Relaxed structures from a DFT study of these cases:
- an O vacancy with 2 N in place of 2 O beside it near the interface of amorphous Al2O3 on bixbyite In2O3(001)
- an O vacancy near the interface of amorphous Al2O3 on bixbyite In2O3(001)

They can include metastable forms and reference structures, such as a clean host or a free molecule. Learned potentials proposed many of the starting structures, and made any amorphous part.

A periodic cell (Al44In48N2O135, charge +4), relaxed in r2SCAN:
229
Lattice="10.1571 0 0 0 10.1571 0 0 0 26.5713" pbc="T T T"
O 9.742 3.281 0.027
O 2.808 4.41 0.027
O 6.643 4.085 0.117
O 3.918 9.326 0.328
In 2.654 7.746 0.986
In 0.003 5.011 1.096
In 0.208 9.79 1.064
In 7.95 2.69 1.172
In 5.324 5.395 1.236
In 7.592 7.732 1.171
In 5.294 0.471 1.308
In 2.785 2.617 1.281
O 1.237 6.371 2.042
O 9.337 1.238 2.064
O 4.269 3.939 2.247
O 6.336 9.07 2.164
O 3.997 6.74 2.326
O 1.38 3.663 2.439
O 1.718 9.127 2.41
O 8.765 4.151 2.501
O 6.773 6.306 2.52
O 9.091 8.639 2.461
O 3.712 1.236 2.59
O 6.541 1.71 2.605
In 2.703 5.2 3.3
In 7.86 0.112 3.353
In 0.493 7.744 3.643
In 10.022 2.704 3.656
In 5.517 7.733 3.684
In 4.967 2.64 3.8
In 2.66 0.132 4.026
In 7.788 5.244 4.075
O 4.008 8.716 4.748
O 8.777 1.304 4.845
O 1.379 1.755 4.777
O 6.458 3.697 4.827
O 1.732 6.357 4.816
O 9.107 6.829 4.791
O 6.792 9.2 4.85
O 3.661 4.137 4.896
O 9.242 4.052 5.228
O 6.327 6.453 5.247
O 1.24 9.128 5.198
O 4.089 1.342 5.295
In 0.16 0.537 6.206
In 2.69 2.733 6.233
In 7.8 2.736 6.211
In 5.22 4.926 6.239
In 0.158 5.615 6.209
In 2.669 7.791 6.192
In 7.758 7.81 6.21
In 5.231 9.982 6.2
O 6.344 1.404 7.136
O 1.264 4.088 7.199
O 4.091 6.471 7.189
O 9.184 9.166 7.15
O 6.82 4.167 7.549
O 3.618 9.24 7.522
O 1.689 1.328 7.561
O 9.112 1.792 7.636
O 8.743 6.402 7.552
O 1.333 6.864 7.619
O 6.403 8.788 7.615
O 4.023 3.719 7.663
In 7.745 0.221 8.348
In 2.672 5.296 8.412
In 5.581 2.741 8.722
In 0.464 2.779 8.749
In 4.831 7.845 8.719
In 9.955 7.843 8.731
In 2.648 0.205 9.067
In 7.766 5.314 9.08
O 3.99 1.782 9.833
O 6.386 6.891 9.807
O 6.798 1.33 9.91
O 1.3 8.827 9.904
O 8.713 9.294 9.883
O 9.113 3.751 9.957
O 1.676 4.221 9.969
O 3.58 6.451 9.978
O 1.206 1.448 10.334
O 6.355 4.13 10.277
O 9.185 6.524 10.344
O 4.064 9.183 10.303
In 5.171 0.571 11.214
In 2.68 2.772 11.235
In 5.198 5.65 11.196
In 7.692 7.919 11.185
In 7.742 2.807 11.26
In 0.155 4.994 11.323
In 2.635 7.891 11.312
In 0.063 10.114 11.255
O 4.083 4.133 12.136
O 6.247 9.202 12.311
O 9.096 1.51 12.424
O 6.297 1.933 12.495
O 6.803 6.424 12.493
O 1.181 6.512 12.473
O 8.986 8.967 12.565
O 3.564 1.289 12.664
O 1.407 3.715 12.74
O 4.009 6.982 12.72
O 1.617 9.266 12.678
O 8.851 4.268 12.863
In 7.525 0.329 13.434
In 2.769 5.342 13.458
In 4.752 2.688 13.741
In 0.192 7.912 13.74
In 10.139 2.719 13.841
In 5.634 7.628 13.813
In 7.897 5.566 14.105
In 2.53 0.148 14.21
O 8.425 7.505 14.716
O 3.861 4.166 14.824
O 0.91 1.238 15.059
N 6.287 1.56 15.137
O 6.107 5.836 15.104
O 6.149 9.186 15.136
O 6.523 3.125 15.234
O 8.608 0.352 15.364
O 2.504 6.271 15.351
O 1.068 8.669 15.466
O 9.133 3.253 15.668
N 3.466 0.967 15.896
Al 7.908 1.946 15.961
Al 7.736 8.565 16.011
Al 5.153 0.349 16.064
O 1.601 3.646 16.228
Al 5.961 4.517 16.244
Al 0.063 10.042 16.175
Al 3.042 4.796 16.331
O 10.147 6.057 16.523
Al 1.975 1.894 16.621
Al 1.483 7.037 16.614
Al 0.017 4.341 16.685
O 9.079 8.95 17.133
O 4.573 4.021 17.175
O 6.884 7.619 17.241
O 7.42 4.794 17.347
O 0.723 0.908 17.538
O 5.668 9.984 17.633
O 7.53 1.985 17.685
O 2.586 5.832 17.788
O 1.292 8.247 17.989
Al 7.543 6.338 18.23
O 9.799 3.911 18.407
O 2.41 2.749 18.472
Al 8.018 3.494 18.495
Al 4.13 3.163 18.636
Al 5.836 8.306 18.58
Al 9.769 8.279 18.589
Al 6.583 0.826 18.808
O 4.1 7.925 18.805
Al 2.556 8.662 19.171
Al 0.806 0.754 19.328
O 5.023 1.8 19.408
Al 3.381 6.198 19.38
O 6.231 6.575 19.356
O 8.868 6.921 19.365
Al 1.131 3.59 19.461
O 6.865 9.37 19.621
O 2.488 0.193 19.682
O 4.239 4.544 19.7
O 6.911 3.907 19.757
O 9.781 9.604 19.768
O 7.706 1.435 20.168
O 0.309 2.194 20.246
O 2.084 7.318 20.201
O 1.875 4.796 20.562
Al 5.898 5.316 20.584
Al 3.934 0.97 20.774
Al 8.217 9.878 20.765
Al 6.477 2.58 20.979
O 4.295 6.307 21.169
Al 8.435 6.77 21.205
O 3.058 2.416 21.49
Al 3.645 4.208 21.485
Al 1.471 6.324 21.505
Al 9.254 2.289 21.649
O 5.523 1.203 21.756
O 5.417 3.937 21.804
O 7.182 5.728 21.795
O 7.903 8.377 21.812
O 3.708 9.475 21.766
O 9.925 6.115 21.967
O 9.13 0.568 22.129
O 7.752 3.017 22.155
Al 3.943 7.71 22.167
O 0.191 3.39 22.59
O 2.312 7.29 22.775
Al 1.869 2.769 22.903
O 1.482 0.922 22.999
O 2.801 4.447 23.031
Al 6.805 4.257 23.124
Al 2.926 10.107 23.209
Al 6.968 8.32 23.344
Al 9.837 4.939 23.398
Al 10.146 0.057 23.458
Al 5.699 1.166 23.489
O 5.217 7.821 23.457
O 0.065 8.534 23.968
O 6.9 10.03 24.009
O 4.093 0.859 24.152
O 6.097 2.723 24.174
O 8.31 4.687 24.185
O 5.908 5.339 24.299
O 0.84 5.767 24.519
O 7.864 7.341 24.479
Al 1.709 7.617 24.505
O 2.526 9.227 24.636
O 1.706 3.049 24.69
Al 2.432 4.822 24.781
O 9.504 1.043 24.859
Al 4.918 6.674 24.86
O 3.171 6.627 25.201
Al 7.391 5.723 25.349
Al 7.905 0.39 25.396
Al 9.382 7.768 25.405
Al 0.519 2.188 25.625
Al 3.256 0.344 25.753
Al 5.514 2.964 25.799
O 4.113 4.383 25.812
O 6 6.805 26.335
O 0.883 7.979 26.291
O 8.573 9.17 26.332
O 6.881 1.355 26.427
O 4.281 1.819 26.506
O 1.635 1.072 26.563
O 8.765 6.33 26.558

A periodic cell (Al44In48N2O135, charge +4), relaxed in r2SCAN:
229
Lattice="10.1571 0 0 0 10.1571 0 0 0 26.5713" pbc="T T T"
O 9.612 3.234 0.012
O 8.821 6.337 0.035
O 6.552 4.077 0.083
O 1.981 4.517 0.302
O 3.895 9.474 0.327
In 2.701 7.779 0.963
In 7.891 2.698 1.121
In 0.103 4.96 1.115
In 0.231 9.839 1.07
In 5.305 0.569 1.238
In 2.725 2.781 1.239
In 7.622 7.764 1.165
In 5.373 5.434 1.283
O 9.329 1.244 2.088
O 1.229 6.448 2.137
O 6.323 9.104 2.139
O 4.232 4.023 2.221
O 4.026 6.793 2.345
O 1.741 9.175 2.406
O 3.686 1.335 2.536
O 8.755 4.127 2.492
O 6.814 6.342 2.539
O 9.095 8.668 2.474
O 6.527 1.744 2.611
O 1.395 3.634 2.692
In 7.843 0.125 3.31
In 2.682 5.246 3.296
In 0.502 7.765 3.635
In 4.944 2.672 3.746
In 9.997 2.666 3.665
In 5.537 7.758 3.66
In 2.687 0.152 3.971
In 7.813 5.219 4.053
O 1.369 1.691 4.819
O 6.463 3.669 4.83
O 9.134 6.804 4.795
O 4.031 8.73 4.755
O 8.763 1.255 4.869
O 3.681 4.141 4.898
O 1.76 6.348 4.871
O 6.818 9.193 4.856
O 6.343 6.437 5.243
O 1.275 9.1 5.205
O 4.131 1.336 5.274
O 9.225 4.016 5.259
In 0.177 0.484 6.186
In 2.708 2.7 6.18
In 7.802 2.679 6.194
In 5.244 4.891 6.205
In 0.19 5.571 6.167
In 2.701 7.773 6.173
In 7.782 7.773 6.175
In 5.26 9.962 6.173
O 6.367 1.342 7.2
O 1.283 4.035 7.18
O 4.134 6.435 7.19
O 9.211 9.115 7.177
O 8.768 6.347 7.54
O 3.68 9.194 7.536
O 1.738 1.277 7.562
O 9.121 1.716 7.647
O 6.821 4.098 7.559
O 1.38 6.805 7.623
O 6.456 8.745 7.627
O 4.047 3.657 7.666
In 2.708 5.238 8.347
In 7.783 0.153 8.369
In 0.515 2.689 8.698
In 5.604 2.676 8.715
In 4.899 7.792 8.687
In 9.991 7.769 8.676
In 2.717 0.163 9.044
In 7.821 5.204 9.032
O 6.442 6.797 9.807
O 1.358 8.748 9.835
O 4.075 1.711 9.884
O 9.153 3.633 9.902
O 1.748 4.146 9.927
O 8.75 9.207 9.944
O 6.834 1.217 10.012
O 3.643 6.364 9.956
O 1.273 1.359 10.33
O 6.419 3.997 10.31
O 9.229 6.424 10.3
O 4.142 9.128 10.324
In 5.248 5.548 11.113
In 2.721 2.716 11.193
In 0.194 4.895 11.211
In 2.692 7.812 11.217
In 7.784 7.762 11.175
In 0.158 9.955 11.215
In 5.219 0.505 11.298
In 7.814 2.655 11.261
O 4.158 4.086 12.158
O 1.229 6.441 12.345
O 6.325 9.093 12.348
O 9.293 1.331 12.414
O 6.838 6.257 12.492
O 1.671 9.138 12.588
O 3.578 1.351 12.689
O 1.431 3.701 12.657
O 8.841 4.047 12.674
O 4.018 6.929 12.712
O 9.074 8.682 12.68
O 6.463 1.726 12.772
In 2.726 5.327 13.34
In 7.815 0.094 13.383
In 4.838 2.808 13.75
In 5.684 7.546 13.695
In 0.019 2.735 13.786
In 0.415 7.706 13.853
In 7.828 5.198 14.016
In 2.333 0.238 14.055
O 3.7 4.294 14.813
O 8.915 6.751 14.922
O 6.588 3.497 15.032
N 4.213 -0.001 15.133
N 4.965 1.015 15.144
O 1.427 1.81 15.115
O 6.86 8.822 15.088
O 8.619 0.96 15.247
O 0.848 9.266 15.204
O 6.254 6.162 15.253
O 2.122 6.523 15.272
O 9.159 3.648 15.513
Al 7.84 2.465 15.805
Al 7.887 7.662 16.095
Al 5.781 9.767 16.054
Al 9.879 10.146 16.23
Al 6.084 4.727 16.28
Al 2.978 4.962 16.278
O 1.33 4.175 16.398
Al 1.4 2.437 16.776
Al 9.792 4.795 16.836
Al 1.633 7.098 16.882
O 8.973 8.833 16.994
O 4.636 4.11 17.081
O 7.675 4.879 17.258
O 0.009 6.473 17.296
O 7.266 2.147 17.429
O 0.435 1.085 17.495
O 6.897 7.398 17.544
O 2.848 6.064 17.695
O 5.717 9.883 17.712
O 1.406 8.486 17.971
O 2.36 2.827 18.296
O 9.73 3.835 18.387
Al 4.112 3.254 18.535
Al 9.806 8.002 18.454
Al 7.965 3.376 18.629
Al 6.526 0.969 18.749
Al 7.433 6.104 18.716
Al 5.916 8.344 18.842
O 4.143 8.023 18.977
Al 0.722 0.679 19.277
O 4.943 1.854 19.316
Al 2.575 8.71 19.338
Al 1.06 3.594 19.431
Al 3.339 6.219 19.46
O 7.028 4.514 19.59
O 4.25 4.597 19.625
O 8.876 6.875 19.558
O 9.75 9.477 19.626
O 2.436 0.278 19.675
O 6.92 9.639 19.736
O 7.615 1.999 19.808
O 6.27 6.889 19.816
O 0.305 2.152 20.185
O 1.881 4.873 20.264
O 2.046 7.315 20.264
Al 3.92 1.011 20.769
Al 5.928 5.492 20.837
Al 8.352 9.602 20.797
Al 6.432 2.627 21.049
O 4.223 6.275 21.25
Al 3.654 4.231 21.387
Al 8.595 6.686 21.379
O 3.078 2.475 21.455
Al 9.305 2.295 21.621
O 5.551 1.227 21.713
O 5.429 3.963 21.727
Al 1.671 6.167 21.696
O 3.714 9.515 21.743
O 7.318 5.659 21.946
O 7.955 8.278 21.896
O 9.12 0.551 21.985
O 7.784 2.997 22.094
O 10.084 6.06 22.069
Al 3.981 7.747 22.256
O 0.178 3.403 22.506
O 2.512 4.67 22.682
Al 1.849 2.867 22.849
O 1.46 0.984 22.905
O 2.38 7.387 22.864
Al 2.901 0.011 23.192
Al 7.033 4.222 23.22
Al 10.146 0.084 23.423
Al 6.961 8.238 23.438
Al 5.731 1.153 23.496
Al 10.009 4.927 23.506
O 5.236 7.712 23.498
O 0.091 8.582 23.956
O 6.912 9.998 23.985
O 4.087 0.952 24.077
O 6.182 2.72 24.134
O 6.151 5.356 24.24
O 8.488 4.619 24.272
O 7.967 7.313 24.502
O 1.64 3.188 24.606
O 0.89 5.896 24.602
Al 1.759 7.72 24.577
O 2.499 9.367 24.646
O 9.483 1.09 24.761
Al 4.852 6.334 24.941
Al 2.356 4.902 25.214
O 4.124 4.578 25.318
Al 7.937 0.359 25.392
Al 7.5 5.731 25.39
Al 9.459 7.763 25.43
O 3.155 6.812 25.45
Al 0.477 2.264 25.596
Al 5.306 3.278 25.578
Al 3.24 0.485 25.752
O 6.03 6.743 26.325
O 0.901 8.085 26.32
O 8.627 9.16 26.316
O 4.247 2.011 26.414
O 1.61 1.176 26.515
O 6.939 1.209 26.494

A periodic cell (Al44In48N2O135, charge +4), relaxed in r2SCAN:
229
Lattice="10.1571 0 0 0 10.1571 0 0 0 26.5713" pbc="T T T"
O 9.721 3.265 0.025
O 2.799 4.42 0.026
O 6.634 4.073 0.133
O 3.897 9.321 0.293
In 2.638 7.732 0.966
In 10.139 4.996 1.091
In 0.207 9.791 1.071
In 7.937 2.679 1.191
In 5.315 5.381 1.217
In 7.585 7.724 1.175
In 5.268 0.444 1.305
In 2.776 2.606 1.269
O 1.227 6.349 2.021
O 9.325 1.222 2.087
O 6.317 9.048 2.178
O 4.269 3.915 2.253
O 3.985 6.718 2.31
O 1.713 9.098 2.414
O 1.373 3.629 2.452
O 8.768 4.125 2.519
O 6.771 6.275 2.527
O 9.086 8.62 2.464
O 3.693 1.211 2.593
O 6.531 1.673 2.605
In 2.709 5.159 3.296
In 7.845 0.076 3.37
In 0.487 7.696 3.642
In 10.027 2.653 3.681
In 5.519 7.679 3.698
In 4.962 2.599 3.802
In 2.674 0.07 4.038
In 7.775 5.179 4.095
O 1.381 1.679 4.796
O 1.732 6.295 4.808
O 9.113 6.761 4.791
O 4.012 8.652 4.769
O 8.774 1.235 4.883
O 6.467 3.602 4.878
O 3.665 4.071 4.911
O 6.795 9.14 4.878
O 1.25 9.054 5.213
O 4.131 1.269 5.31
O 9.227 3.972 5.257
O 6.326 6.375 5.263
In 0.161 0.443 6.234
In 2.71 2.646 6.241
In 0.168 5.528 6.209
In 2.679 7.709 6.208
In 7.769 7.733 6.224
In 5.25 9.908 6.25
In 7.803 2.639 6.278
In 5.23 4.828 6.27
O 1.278 3.989 7.203
O 4.101 6.377 7.191
O 9.184 9.077 7.194
O 6.352 1.3 7.306
O 8.74 6.297 7.544
O 1.73 1.223 7.571
O 6.799 4.051 7.614
O 1.342 6.755 7.619
O 3.652 9.141 7.551
O 9.119 1.666 7.69
O 4.039 3.595 7.705
O 6.43 8.695 7.659
In 2.687 5.186 8.415
In 7.755 0.112 8.465
In 4.869 7.728 8.743
In 9.951 7.727 8.734
In 5.577 2.647 8.847
In 0.527 2.651 8.761
In 2.709 0.121 9.097
In 7.776 5.199 9.092
O 6.407 6.741 9.835
O 1.33 8.715 9.837
O 9.139 3.623 9.874
O 4.053 1.668 9.994
O 1.742 4.085 9.993
O 3.634 6.311 9.958
O 8.717 9.158 9.96
O 6.788 1.215 10.194
O 9.175 6.391 10.324
O 4.108 9.092 10.331
O 1.285 1.322 10.354
O 6.394 3.973 10.403
In 2.657 7.77 11.242
In 2.704 2.656 11.335
In 7.876 2.672 11.293
In 0.139 4.853 11.272
In 5.223 5.543 11.264
In 7.708 7.731 11.262
In 0.155 9.935 11.263
In 5.168 0.418 11.438
O 4.156 4.003 12.32
O 1.2 6.408 12.297
O 6.298 9.047 12.337
O 9.188 1.317 12.351
O 6.721 6.345 12.592
O 3.975 6.817 12.646
O 9.164 8.653 12.621
O 1.728 9.173 12.613
O 1.335 3.613 12.718
O 8.767 4.059 12.698
O 3.68 1.351 12.852
In 2.66 5.275 13.311
O 6.426 1.437 13.432
In 7.889 10.072 13.486
In 10.052 2.666 13.911
In 5.393 7.639 13.943
In 0.479 7.713 13.855
In 4.688 2.91 14.141
In 7.748 5.298 14.071
In 2.678 0.071 14.188
O 8.917 6.886 14.784
N 5.933 1.34 14.934
O 6.551 3.761 14.974
O 3.374 4.322 14.98
O 6.944 8.918 15.038
O 8.863 1.093 15.116
O 1.449 1.741 15.234
O 1.99 6.662 15.16
O 6.104 6.229 15.332
N 3.979 8.915 15.313
O 1.121 9.219 15.298
O 9 3.676 15.552
Al 7.534 2.334 15.659
Al 5.537 9.836 15.77
Al 8.111 7.911 16.031
Al 10.151 0.224 16.139
Al 2.604 5.306 16.228
Al 2.499 8.022 16.278
Al 6.031 4.819 16.364
O 1.132 4.358 16.533
Al 1.424 2.604 16.814
Al 9.55 4.832 16.892
O 9.174 9.095 16.87
O 4.76 3.918 17.091
O 9.426 6.567 17.341
O 7.303 2.142 17.415
O 7.55 4.857 17.412
O 3.195 6.433 17.436
O 7.038 7.689 17.386
O 0.489 1.255 17.549
O 5.68 10.01 17.479
O 1.528 8.561 17.778
Al 9.896 8.14 18.276
O 2.319 2.998 18.363
Al 7.725 6.405 18.384
Al 4.118 3.303 18.54
O 9.641 3.96 18.535
Al 6.501 0.965 18.605
Al 7.909 3.335 18.625
Al 5.931 8.434 18.57
O 4.202 8.271 18.976
Al 3.722 6.483 19.244
Al 2.56 8.814 19.205
Al 0.715 0.806 19.281
O 4.925 1.872 19.322
O 6.151 6.628 19.301
Al 1.01 3.677 19.514
O 4.099 4.686 19.625
O 8.843 7.128 19.616
O 6.853 9.6 19.584
O 9.792 9.57 19.562
O 2.416 0.347 19.66
O 6.752 4.054 19.717
O 7.713 1.773 19.839
O 2.087 7.307 20.001
O 0.301 2.223 20.264
O 1.757 4.797 20.641
Al 5.887 5.421 20.607
Al 8.287 9.808 20.625
Al 3.904 1.06 20.712
Al 6.412 2.691 20.897
O 4.333 6.448 21.124
Al 8.451 6.854 21.325
Al 3.564 4.282 21.422
Al 1.448 6.408 21.385
O 3.027 2.478 21.457
Al 9.23 2.362 21.622
O 5.523 1.284 21.676
O 3.67 9.554 21.717
O 5.347 4.029 21.77
O 7.17 5.791 21.82
O 7.855 8.466 21.825
O 9.089 0.607 21.98
O 9.946 6.192 22.023
O 7.7 3.06 22.086
Al 3.944 7.802 22.154
O 0.151 3.426 22.599
O 2.289 7.353 22.682
Al 1.848 2.828 22.879
O 1.429 0.973 22.963
O 2.805 4.478 23.031
Al 6.778 4.307 23.103
Al 2.886 0.024 23.161
Al 6.932 8.404 23.347
Al 10.081 0.105 23.375
Al 5.675 1.238 23.421
Al 9.854 4.99 23.403
O 5.193 7.892 23.464
O 0.045 8.594 23.934
O 6.869 10.107 23.987
O 4.069 0.92 24.099
O 6.083 2.774 24.15
O 8.305 4.736 24.159
O 5.904 5.393 24.289
Al 1.699 7.646 24.444
O 0.848 5.815 24.528
O 7.849 7.411 24.463
O 2.533 9.251 24.572
O 1.682 3.084 24.674
O 9.457 1.09 24.784
Al 2.437 4.849 24.773
Al 4.912 6.72 24.852
O 3.165 6.654 25.164
Al 7.393 5.784 25.313
Al 7.883 0.431 25.378
Al 9.376 7.83 25.39
Al 0.498 2.196 25.589
Al 3.247 0.351 25.714
Al 5.534 2.939 25.803
O 4.117 4.398 25.834
O 5.999 6.827 26.334
O 0.876 8.032 26.266
O 8.559 9.219 26.328
O 6.851 1.387 26.412
O 1.612 1.076 26.529
O 4.267 1.808 26.494
O 8.762 6.362 26.534

A periodic cell (Al44In48N2O135, charge +4), relaxed in r2SCAN:
229
Lattice="10.1571 0 0 0 10.1571 0 0 0 26.5713" pbc="T T T"
O 6.577 4.186 0.043
O 8.837 6.446 0.014
O 2.015 4.606 0.349
O 3.905 9.567 0.299
In 2.712 7.87 0.959
In 7.915 2.788 1.086
In 0.105 5.041 1.11
In 0.244 9.929 1.064
In 5.329 0.643 1.203
In 7.628 7.831 1.161
In 2.737 2.832 1.252
In 5.368 5.496 1.253
O 9.324 1.315 2.057
O 1.234 6.509 2.126
O 6.314 9.159 2.12
O 4.255 4.074 2.221
O 4.023 6.84 2.317
O 1.737 9.226 2.392
O 3.693 1.362 2.522
O 8.768 4.179 2.47
O 6.821 6.383 2.52
O 9.098 8.729 2.469
O 6.541 1.798 2.58
O 1.396 3.667 2.696
In 7.824 0.159 3.288
In 2.689 5.275 3.279
In 0.478 7.781 3.624
In 5.54 7.773 3.641
In 4.936 2.677 3.73
In 10.001 2.68 3.655
In 2.702 0.147 3.958
In 7.786 5.212 4.035
O 4.015 8.699 4.741
O 8.763 1.239 4.84
O 1.355 1.66 4.795
O 6.457 3.647 4.817
O 9.122 6.781 4.771
O 6.814 9.175 4.839
O 3.659 4.112 4.885
O 1.732 6.322 4.853
O 9.194 3.988 5.241
O 6.314 6.406 5.22
O 1.275 9.07 5.186
O 4.13 1.303 5.253
In 0.168 5.527 6.147
In 0.157 0.428 6.151
In 2.694 2.646 6.155
In 7.779 2.627 6.178
In 5.226 4.842 6.188
In 2.679 7.718 6.157
In 7.762 7.722 6.151
In 5.24 9.91 6.163
O 6.356 1.272 7.17
O 1.248 3.958 7.155
O 4.091 6.354 7.15
O 9.207 9.036 7.157
O 1.731 1.19 7.54
O 6.77 4.017 7.547
O 8.722 6.267 7.514
O 3.668 9.109 7.515
O 9.104 1.626 7.597
O 1.347 6.728 7.613
O 6.433 8.661 7.611
O 4.015 3.566 7.651
In 7.788 0.049 8.335
In 2.663 5.127 8.323
In 0.498 2.576 8.658
In 5.554 2.58 8.7
In 4.885 7.668 8.653
In 9.935 7.666 8.673
In 2.663 0.025 9.021
In 7.775 5.103 9.011
O 9.106 3.49 9.813
O 6.407 6.671 9.804
O 1.313 8.62 9.828
O 6.805 1.103 9.908
O 4.03 1.561 9.895
O 1.715 3.974 9.932
O 3.623 6.204 9.878
O 8.725 9.084 9.964
O 1.2 1.188 10.317
O 6.381 3.874 10.325
O 9.175 6.274 10.277
O 4.082 8.958 10.284
In 5.211 5.44 11.125
In 2.622 7.599 11.134
In 5.249 0.295 11.171
In 2.616 2.482 11.208
In 7.815 2.468 11.182
In 0.132 4.71 11.165
In 7.761 7.601 11.196
In 0.155 9.778 11.29
O 4.061 3.882 12.089
O 6.349 8.936 12.227
O 1.147 6.242 12.251
O 9.232 1.12 12.459
O 8.822 3.84 12.541
O 6.44 1.528 12.612
O 6.729 6.197 12.591
O 3.999 6.669 12.552
O 1.685 8.895 12.633
O 1.399 3.453 12.734
O 9.109 8.479 12.713
O 3.578 1.047 12.778
In 2.652 5.156 13.211
In 7.749 10.023 13.391
In 4.827 2.531 13.457
In 10.091 2.515 13.84
In 5.459 7.649 13.759
In 7.749 4.944 13.864
In 0.424 7.523 13.855
In 3.176 9.393 13.999
O 6.202 3.363 14.805
O 3.689 4.403 14.82
O 9.001 6.269 14.991
O 7.19 8.43 14.996
O 1.978 6.462 15.089
O 7.825 0.814 15.273
O 8.804 3.561 15.314
O 6.071 6.008 15.283
O 0.725 1.553 15.534
O 1.336 8.937 15.456
Al 7.479 2.454 15.704
Al 5.219 4.533 15.728
N 4.135 1.284 15.985
Al 7.498 6.878 15.965
O 1.054 4.254 16.131
Al 2.645 5.05 16.188
Al 7.522 9.532 16.41
Al 0.523 0.004 16.535
Al 9.642 5.199 16.521
Al 1.623 7.495 16.626
N 3.413 0.934 16.73
Al 0.804 2.686 16.994
O 9.188 9.289 17.006
O 4.262 4.148 17.112
O 7.93 5.453 17.162
O 0.088 6.779 17.239
O 6.941 2.65 17.33
O 6.251 0.039 17.392
O 2.732 6.313 17.483
O 7.11 7.823 17.451
O 0.498 1.175 17.883
O 1.43 8.77 17.997
O 9.643 3.794 18.071
O 2.06 3.165 18.312
Al 9.822 8.227 18.434
Al 7.826 3.714 18.453
Al 6.441 1.291 18.619
Al 3.823 3.343 18.597
Al 7.46 6.473 18.661
Al 5.965 8.758 18.717
O 4.266 8.943 18.694
Al 2.681 6.019 19.214
O 4.774 1.962 19.254
Al 2.704 8.962 19.306
Al 0.751 3.778 19.396
O 6.973 4.909 19.393
Al 0.688 0.824 19.587
O 7.502 2.348 19.646
O 8.892 7.121 19.563
O 3.817 4.725 19.684
O 6.188 7.23 19.671
O 6.901 9.982 19.727
O 9.747 9.578 19.779
O 2.376 0.448 19.928
O 1.261 5.285 20.012
O 2.369 7.454 20.217
O 0.2 2.384 20.319
Al 3.958 1.134 20.792
Al 6.018 5.799 20.763
Al 8.282 9.79 20.819
Al 6.509 2.72 21.055
Al 8.644 6.922 21.374
Al 3.858 4.458 21.501
O 4.473 6.32 21.528
O 3.216 2.649 21.573
O 5.587 4.124 21.56
O 5.608 1.36 21.707
Al 1.652 6.381 21.676
Al 9.358 2.449 21.808
O 3.812 9.632 21.786
O 7.408 5.829 21.862
O 7.884 8.457 21.902
O 9.116 0.697 22.031
O 7.825 3.136 22.105
O 10.095 6.319 22.135
Al 4.05 7.86 22.271
O 2.424 4.864 22.427
O 0.203 3.574 22.656
Al 1.908 3.039 22.823
O 2.401 7.555 22.842
O 1.479 1.12 22.87
Al 2.932 0.137 23.179
Al 7.04 4.414 23.153
Al 0.037 0.189 23.429
Al 5.749 1.293 23.491
Al 10.009 5.134 23.522
Al 6.949 8.411 23.473
O 5.226 7.931 23.612
O 6.95 0.009 23.988
O 0.097 8.685 23.953
O 4.122 1.048 24.093
O 6.151 2.897 24.074
O 8.477 4.792 24.244
O 6.153 5.543 24.169
O 7.968 7.468 24.511
O 1.8 3.311 24.603
O 0.952 6.003 24.615
Al 1.773 7.851 24.57
O 2.463 9.519 24.634
O 9.542 1.214 24.756
Al 4.876 6.513 24.927
O 4.163 4.728 25.317
Al 2.396 5.036 25.288
Al 7.985 0.494 25.384
Al 7.49 5.867 25.367
Al 9.462 7.897 25.438
O 3.166 6.942 25.46
Al 0.558 2.401 25.559
Al 5.314 3.388 25.561
Al 3.26 0.598 25.737
O 6.05 6.845 26.327
O 0.91 8.197 26.317
O 8.642 9.291 26.325
O 4.272 2.123 26.412
O 1.642 1.295 26.513
O 6.949 1.342 26.45
O 9.648 3.348 26.533
